Relaxed crystal structures

Mg4NiSiH4 (P-42m), relaxed in r2SCAN:
{"group": "P-42m", "cell": {"a": 4.464, "c": 6.615}, "sites": [["Mg", "4m", 0, 0.5, 0.2576], ["Ni", "1a", 0, 0, 0], ["Si", "1b", 0.5, 0.5, 0.5], ["H", "4n", 0.2277, 0.2277, 0.0772]]}

Li2MgNiH4 (I-4), relaxed in r2SCAN:
{"group": "I-4", "cell": {"a": 4.439, "c": 7.207}, "sites": [["Ni", "2a", 0, 0, 0], ["Li", "2b", 0, 0, 0.5], ["Mg", "2c", 0, 0.5, 0.25], ["Li", "2d", 0, 0.5, 0.75], ["H", "8g", 0.229, 0.2105, 0.1025]]}

Mg2NiH4 (P-42m), relaxed in r2SCAN:
{"group": "P-42m", "cell": {"a": 4.475, "c": 3.189}, "sites": [["Mg", "2f", 0.5, 0, 0.5], ["Ni", "1a", 0, 0, 0], ["H", "4n", 0.2463, 0.2463, 0.0908]]}

Mg4NiSiH4 (Pmm2), relaxed in r2SCAN:
{"group": "Pmm2", "cell": {"a": 4.497, "b": 6.285, "c": 4.515}, "sites": [["Mg", "2g", 0, 0.2493, 0], ["Mg", "2h", 0.5, 0.2463, 0.4972], ["Ni", "1a", 0, 0, 0.4642], ["Si", "1d", 0.5, 0.5, 0.0016], ["H", "2e", 0.2577, 0, 0.2391], ["H", "2g", 0, 0.2319, 0.5593]]}

Mg4NiSiH4 (Amm2), relaxed in r2SCAN:
{"group": "Amm2", "cell": {"a": 6.432, "b": 6.278, "c": 6.579}, "sites": [["Ni", "2a", 0, 0, 0], ["Si", "2b", 0.5, 0, 0.5327], ["Mg", "8f", 0.2552, 0.2551, 0.2759], ["H", "4c", 0.2108, 0, 0.1168], ["H", "4d", 0, 0.2361, 0.9423]]}

Mg2NiH4 (C2/m), relaxed in r2SCAN:
{"group": "C2/m", "cell": {"a": 6.454, "b": 6.301, "c": 6.35, "beta": 87.97}, "sites": [["Mg", "4g", 0, 0.2489, 0], ["Mg", "4h", 0, 0.2501, 0.5], ["Ni", "4i", 0.2434, 0, 0.2382], ["H", "4i", 0.0061, 0, 0.2679], ["H", "4i", 0.2691, 0, -0.0049], ["H", "8j", 0.283, 0.2303, 0.2857]]}

Mg4NiSiH4 (C2/m), relaxed in r2SCAN:
{"group": "C2/m", "cell": {"a": 6.397, "b": 6.319, "c": 12.644, "beta": 89.21}, "sites": [["Mg", "4g", 0, 0.2501, 0], ["Mg", "4h", 0, 0.2504, 0.5], ["Mg", "8j", 0.9924, 0.25, 0.2492], ["Si", "4i", 0.7465, 0, 0.125], ["Ni", "4i", 0.2396, 0, 0.3683], ["H", "4i", 0.0002, 0, 0.3843], ["H", "4i", 0.2535, 0, 0.2459], ["H", "8j", 0.2766, 0.2312, 0.3913]]}
